Relaxed structures: IrPd2Te6

One point defect at a time was put into IrPd2Te6: Pd vacancy; Te vacancy. The perfect cell has 27 atoms. Its lattice was held, and the atoms relaxed.

A neutral Pd vacancy in IrPd2Te6 (P-31m), 27-atom cell, relaxed in r2SCAN:
{"group": "R32", "cell": {"a": 12.114, "c": 15.984}, "sites": [["Ir", "9e", 0, 0.6644, 0.5], ["Pd", "6c", 0, 0, 0.1628], ["Pd", "9e", 0, 0.3325, 0.5], ["Te", "18f", 0.0919, 0.5509, 0.0729], ["Te", "18f", 0.1061, 0.8819, 0.079], ["Te", "18f", 0.1096, 0.5553, 0.4179]]}

A neutral Pd vacancy in IrPd2Te6 (P-31m), 27-atom cell, relaxed in PBEsol:
{"group": "R32", "cell": {"a": 12.042, "c": 15.411}, "sites": [["Ir", "9e", 0, 0.6662, 0.5], ["Pd", "6c", 0, 0, 0.1641], ["Pd", "9e", 0, 0.3332, 0.5], ["Te", "18f", 0.0953, 0.5509, 0.0728], ["Te", "18f", 0.1072, 0.8834, 0.0775], ["Te", "18f", 0.1096, 0.5565, 0.4148]]}

A neutral Te vacancy in IrPd2Te6 (P-31m), 27-atom cell, relaxed in r2SCAN:
26
Lattice="6.9943 0 5.328 -3.4971 6.0572 5.328 -3.4971 -6.0572 5.328" pbc="T T T"
Te 1.179 -1.874 3.914
Te 1.179 1.874 3.914
Te -2.325 -4.127 4.034
Te -2.299 0 4.005
Te 4.677 0 3.995
Te -2.325 4.127 4.034
Pd -3.491 -2.033 5.35
Pd 3.474 -2.009 5.338
Ir 6.898 0 5.282
Pd -3.491 2.033 5.35
Pd 3.474 2.009 5.338
Ir -0.013 0 5.354
Te -1.116 -2.032 6.663
Te 2.263 0 6.727
Te -1.116 2.032 6.663
Te 1.146 -1.99 9.311
Te -2.302 0 9.333
Te 1.146 1.99 9.311
Pd -3.447 -2.054 10.576
Pd -3.447 2.054 10.576
Ir 0.018 0 10.657
Te 2.364 -4.091 12.021
Te -1.195 -1.973 11.966
Te 2.285 0 12.049
Te -1.195 1.973 11.966
Te 2.364 4.091 12.021

A neutral Te vacancy in IrPd2Te6 (P-31m), 27-atom cell, relaxed in PBEsol:
26
Lattice="6.9525 0 5.1369 -3.4763 6.0211 5.1369 -3.4763 -6.0211 5.1369" pbc="T T T"
Te 1.158 -1.902 3.751
Te -2.287 0 3.816
Te 4.666 0 3.817
Te 1.158 1.902 3.751
Te -2.309 -4.1 3.85
Te -2.309 4.1 3.85
Pd 3.459 -2.002 5.147
Ir 6.881 0 5.107
Pd 3.459 2.002 5.147
Pd -3.472 -2.018 5.152
Ir -0.01 0 5.154
Pd -3.472 2.018 5.152
Te -1.117 -2.018 6.461
Te 2.26 0 6.509
Te -1.117 2.018 6.461
Te 1.14 -1.982 8.938
Te 1.14 1.982 8.938
Te -2.287 0 8.959
Pd -3.439 -2.028 10.207
Pd -3.439 2.028 10.207
Ir 0.015 0 10.275
Te 2.352 -4.059 11.63
Te -1.187 -1.962 11.583
Te 2.272 0 11.65
Te -1.187 1.962 11.583
Te 2.352 4.059 11.63
